Relaxed surfaces of Li7Nb12O24 (P-1)

Miller indices refer to the conventional cell with roughly a = 5.1 Å, b = 8.9 Å, c = 11.0 Å, alpha = 82.2°, beta = 76.6°, gamma = 90.0°. A slab's termination, or an adsorbate's site, needn't be the most stable one. Unless it was free, the lattice is the bulk crystal's, which may come from another functional.

A (001) slab with H added as an adsorbate (HLi14Nb24O48), relaxed in RPBE with the first 59 atoms held:
87
Lattice="10.269 0 0 -5.1344 8.9054 0 0 0 25.6419" pbc="T T F"
Li 7.605 1.486 6.567
Li 2.472 4.454 6.57
Li -2.662 7.422 6.567
O 6.787 0.053 7.615
O 9.252 1.493 7.614
O 6.774 2.908 7.616
O 1.637 3.008 7.616
O 4.138 4.453 7.617
O 1.637 5.899 7.617
O 6.775 5.998 7.615
O -1.017 7.414 7.616
O -3.48 8.853 7.615
O 4.174 1.496 7.69
O -0.939 4.453 7.69
O 4.174 7.408 7.688
Nb 0.746 1.462 8.82
Nb 5.92 4.452 8.822
Nb 0.746 7.444 8.821
Nb 3.36 0.025 8.891
Nb 5.855 1.467 8.889
Nb 3.318 2.984 8.899
Nb 8.465 3.011 8.891
Nb 0.777 4.454 8.899
Nb -1.804 5.895 8.889
Nb 3.318 5.922 8.901
Nb 5.855 7.44 8.888
Nb 3.361 8.882 8.887
O 1.657 0.004 10.131
O 9.298 1.523 10.131
O 1.577 2.905 10.141
O 6.721 2.93 10.133
O 4.257 4.452 10.141
O 1.577 6.002 10.141
O 6.723 5.976 10.134
O -0.972 7.378 10.133
O 1.661 8.902 10.134
O 4.157 1.53 10.179
O -0.9 4.454 10.179
O 4.158 7.38 10.177
Li 2.439 1.497 11.571
Li 7.599 1.462 11.577
Li -0.064 2.953 11.571
Li 5.046 2.988 11.565
Li 5.065 5.916 11.571
Li -0.081 5.956 11.564
Li -2.677 7.399 11.578
Li 2.445 7.44 11.571
O 0.798 1.545 13.001
O 5.923 1.52 13.009
O 3.346 2.927 13.011
O 8.488 2.92 12.963
O 0.718 4.446 13.011
O 5.849 4.454 13.008
O -1.787 5.978 13.009
O 3.352 5.976 12.965
O 0.787 7.38 13.008
O 5.934 7.354 13.001
O -1.859 8.902 12.963
O 3.254 8.904 13.001
Nb 4.208 1.484 14.233
Nb 9.317 1.47 14.244
Nb -0.927 7.416 14.235
Nb 4.183 7.429 14.242
Nb -3.571 8.902 14.226
Nb 1.634 2.979 14.323
Nb 6.778 2.993 14.254
Nb -0.976 4.433 14.253
Nb 4.158 4.467 14.257
Nb 1.643 5.907 14.256
Nb 6.768 5.922 14.321
Nb 1.585 8.903 14.32
O 0.738 1.428 15.532
O 5.864 1.532 15.535
O 3.393 2.945 15.539
O 8.469 2.955 15.459
O 5.871 4.421 15.536
O 0.735 4.479 15.536
O 3.334 5.946 15.461
O -1.742 5.953 15.537
O 0.729 7.368 15.536
O 5.872 7.471 15.531
O 3.358 8.902 15.527
O -1.823 8.904 15.563
H 3.299 0.003 16.53
Li 5.069 3.01 16.548
Li -0.067 5.889 16.548
Li 4.977 8.901 16.549
